Relaxed point defects in YSeS (Immm)

Each is one defect in a periodic cell, named by the atoms that it adds and removes. Nearby atoms may have rearranged, and its site needn't be the most stable one. Unless it was free, the lattice is the bulk crystal's, which may come from another functional.

One interstitial Se atom (S16Se17Y16, charge -4), loosely relaxed in r2SCAN:
49
Lattice="-8.0706 5.431 0 8.0706 5.431 0 0 0 -13.1291" pbc="T T T"
Se -0.076 1.286 -13.102
Se 0.085 4.023 -13.085
Se 0.101 6.718 -13.105
Se -0.064 9.458 -13.092
Se -4.057 4.096 -13.03
Se -4.058 6.759 -13.029
Se 4.008 3.575 -11.958
Y -2.004 2.651 -11.222
Y 2.006 8.067 -11.173
Y -1.685 7.928 -11.067
Y 1.688 2.453 -11.011
S -1.966 5.325 -10.312
S 6.096 5.356 -10.32
S -6.113 5.304 -10.183
S 1.988 5.345 -10.2
S 4.058 8.057 -9.413
S -4.025 8 -9.327
S -0.167 2.649 -9.217
S 0.118 8.075 -9.205
Y -3.94 5.332 -8.497
Y 4.136 5.332 -8.52
Y -0.081 5.373 -8.429
Y 7.944 5.372 -8.418
Se 2.25 6.546 -6.621
Se -5.927 6.569 -6.582
Se -2.081 4.042 -6.528
Se -6.124 4.237 -6.467
Se 1.818 4.25 -6.482
Se -2.01 6.775 -6.544
Se 6.056 6.779 -6.541
Se -2.054 9.466 -6.545
Y -0.051 0.056 -4.636
Y -3.951 5.449 -4.559
Y -0.138 5.476 -4.609
Y 4.152 5.45 -4.606
S -0.033 2.761 -3.786
S 0.002 8.191 -3.79
S 4.065 2.741 -3.718
S -4.006 2.76 -3.708
S 1.963 5.517 -2.966
S -6.064 5.483 -2.83
S 6.139 5.505 -2.836
S -2.012 5.465 -2.71
Y 1.917 2.736 -1.985
Y 1.988 8.205 -1.957
Y -1.962 2.766 -1.908
Y -1.888 8.153 -1.931
Se 4.037 4.482 -0.888
Se 4.032 6.952 -0.175

One interstitial Se atom (S16Se17Y16, charge +3, atomic moments summing to 0.7 μB), loosely relaxed in r2SCAN:
49
Lattice="-8.0706 5.431 0 8.0706 5.431 0 0 0 -13.1291" pbc="T T T"
Se 4.083 3.746 -13.125
Se -3.816 6.698 -13.077
Se -0.127 6.993 -13.088
Se 0.01 9.371 -13.072
Se -4.305 2.934 -13.011
Se -0.651 4.085 -12.869
S -5.659 5.391 -12.709
Y 1.868 3.053 -11.008
Y -2.158 8.125 -10.998
Y -2.149 2.785 -10.859
Y 1.747 8.096 -10.938
Se -6.082 5.584 -10.486
S 5.786 5.477 -10.43
S 1.846 5.552 -10.312
S -2.124 5.469 -10.23
S 3.907 2.764 -9.271
S -0.068 2.768 -9.204
S 3.82 8.218 -9.212
S -0.193 8.252 -9.182
Y 7.655 5.479 -8.609
Y -0.133 5.492 -8.472
Y 3.826 5.465 -8.537
Y -4.024 5.43 -8.421
Se -6.418 6.462 -7.017
Se 5.666 6.629 -6.687
Se 1.74 6.624 -6.584
Se -2.282 6.616 -6.512
Se -1.778 4.296 -6.433
Se 2.255 4.305 -6.397
Se 6.325 4.365 -6.375
Se -5.687 4.334 -6.22
Y 0.103 5.426 -4.499
Y -7.893 5.456 -4.493
Y 4.113 5.481 -4.474
Y -3.851 5.414 -4.335
S 0.124 2.703 -3.878
S -3.884 8.144 -3.857
S 0.025 8.16 -3.876
S -3.966 2.699 -3.711
S 6.178 5.424 -2.754
S -1.844 5.419 -2.672
S 2.092 5.448 -2.687
S -5.947 5.427 -2.634
Y 2.177 2.772 -2.188
Y -1.83 2.723 -2.075
Y -1.899 8.146 -2.101
Y 1.955 8.122 -2.11
Se 0.441 1.972 -0.068
Se 4.983 6.309 -0.054

One interstitial S atom (S17Se16Y16, charge -1, atomic moments summing to 0.6 μB), loosely relaxed in r2SCAN:
49
Lattice="-8.0706 5.431 0 8.0706 5.431 0 0 0 -13.1291" pbc="T T T"
Se 0.058 1.381 -13.124
Se -4.284 3.873 -13.123
Se -0.29 3.912 -13.125
Se 3.943 3.934 -13.123
S -0.968 6.436 -13.124
Se -4.24 6.807 -13.124
Se 4.268 6.809 -13.125
Se 0.929 7.439 -13.121
Se -0.261 9.533 -13.123
Y -2.037 2.646 -11.17
Y 1.974 2.693 -11.19
Y -2.151 8.098 -11.149
Y 2.18 8.21 -10.786
S 2.006 5.427 -10.391
S 6.002 5.379 -10.379
S -6.065 5.424 -10.316
S -2.121 5.374 -10.331
S -0.025 2.682 -9.371
S -0.078 8.109 -9.378
S 3.948 2.685 -9.344
S -3.89 2.683 -9.162
Y -0.044 5.391 -8.696
Y 8.006 5.406 -8.655
Y 4.008 5.364 -8.643
Y -4.062 5.451 -8.572
Se 1.607 1.106 -6.559
Se 2.343 4.242 -6.563
Se -5.749 4.26 -6.565
Se -1.695 4.314 -6.562
Se 1.608 6.504 -6.558
Se 5.703 6.46 -6.554
Se -2.361 6.599 -6.557
Se -1.652 9.62 -6.565
Y 3.999 5.364 -4.477
Y 8 5.404 -4.467
Y -4.072 5.45 -4.546
Y -0.053 5.391 -4.424
S -3.892 2.682 -3.958
S -0.03 2.682 -3.75
S 3.945 2.686 -3.775
S -0.083 8.109 -3.743
S -6.074 5.426 -2.804
S -2.128 5.374 -2.787
S 2 5.428 -2.73
S 5.996 5.378 -2.743
Y 2.177 8.212 -2.335
Y -2.152 8.098 -1.969
Y -2.04 2.647 -1.949
Y 1.97 2.693 -1.929

Se in place of one S atom (S15Se17Y16, charge +4), loosely relaxed in r2SCAN:
48
Lattice="-8.0706 5.431 0 8.0706 5.431 0 0 0 -13.1291" pbc="T T T"
Se -4.28 3.879 -13.063
Se 0.027 6.703 -13.104
Se -0.008 9.235 -13.096
Se 0.19 1.714 -13.047
Se -0.077 4.227 -13.034
Se -7.178 5.361 -11.62
Y 2.043 2.991 -11.206
Y 2.035 7.891 -11.182
Y -2.066 2.827 -11.067
Y -2.062 8.075 -11.116
S 5.745 5.44 -10.509
S 1.974 5.435 -10.371
S -2.051 5.452 -10.292
S 0.072 2.643 -9.387
S -4.15 8.014 -9.373
S 0.052 8.218 -9.385
S -4.176 2.838 -9.348
Y 7.684 5.403 -8.808
Y 3.92 5.344 -8.598
Y -0.023 5.431 -8.599
Y -3.922 5.411 -8.413
Se -6.407 6.326 -7.074
Se 5.611 6.68 -6.741
Se 1.77 6.591 -6.606
Se -1.628 4.222 -6.543
Se 2.19 4.262 -6.477
Se 6.21 4.398 -6.537
Se -2.152 6.53 -6.461
Se -5.608 4.244 -6.25
Y -7.946 5.404 -4.469
Y 0.067 5.439 -4.453
Y 4.089 5.464 -4.5
Y -3.922 5.463 -4.298
S -4 8.155 -3.859
S -4.015 2.728 -3.787
S 0.074 2.678 -3.815
S 0.016 8.151 -3.776
S 6.125 5.442 -2.766
S -1.912 5.431 -2.652
S 2.089 5.442 -2.736
S -6.024 5.434 -2.642
Y -1.966 2.734 -2.1
Y 2.088 2.738 -2.066
Y -2.049 8.157 -2.079
Y 2.025 8.107 -2.024
Se 4.02 3.909 -0.078
Se -3.98 7.001 -0.025
Se 4.337 7.03 -0.036

S in place of one Se atom (S17Se15Y16, charge -5, atomic moments summing to 0.6 μB), loosely relaxed in r2SCAN:
48
Lattice="-8.0706 5.431 0 8.0706 5.431 0 0 0 -13.1291" pbc="T T T"
Y 1.933 2.685 -11.27
Y -1.97 2.691 -11.216
Y -1.987 8.148 -11.196
Y 1.957 8.145 -11.247
S -6.076 5.418 -10.405
S 1.993 5.42 -10.409
S -2.016 5.423 -10.268
S 6.054 5.423 -10.267
S 0.008 2.704 -9.377
S 3.991 2.702 -9.435
S 0.008 8.141 -9.374
S 4.012 8.134 -9.434
Y -4.152 5.439 -8.576
Y 0.101 5.405 -8.55
Y 3.912 5.436 -8.577
Y -7.969 5.405 -8.545
Se 1.957 4.051 -6.564
Se -2.303 4.281 -6.564
Se 5.774 4.279 -6.564
Se -1.768 6.568 -6.564
Se 6.294 6.569 -6.564
Se -6.003 6.79 -6.564
Se 2.07 6.79 -6.564
Se 1.961 9.483 -6.564
Y -7.969 5.405 -4.584
Y -4.152 5.439 -4.553
Y 0.101 5.404 -4.578
Y 3.912 5.436 -4.552
S 0.008 2.704 -3.752
S 0.008 8.141 -3.754
S 3.99 2.701 -3.694
S 4.011 8.134 -3.695
S -2.016 5.423 -2.861
S 6.054 5.423 -2.862
S -6.077 5.418 -2.724
S 1.993 5.42 -2.72
Y -1.97 2.691 -1.913
Y 1.932 2.685 -1.859
Y -1.988 8.148 -1.933
Y 1.957 8.145 -1.882
S -0.002 1.4 0
Se -4.033 3.965 0
Se 4.004 3.963 0
Se -0.038 4.084 0
Se -0.026 6.793 0
Se -4.035 6.867 0
Se 4.071 6.867 0
Se -0.029 9.562 0
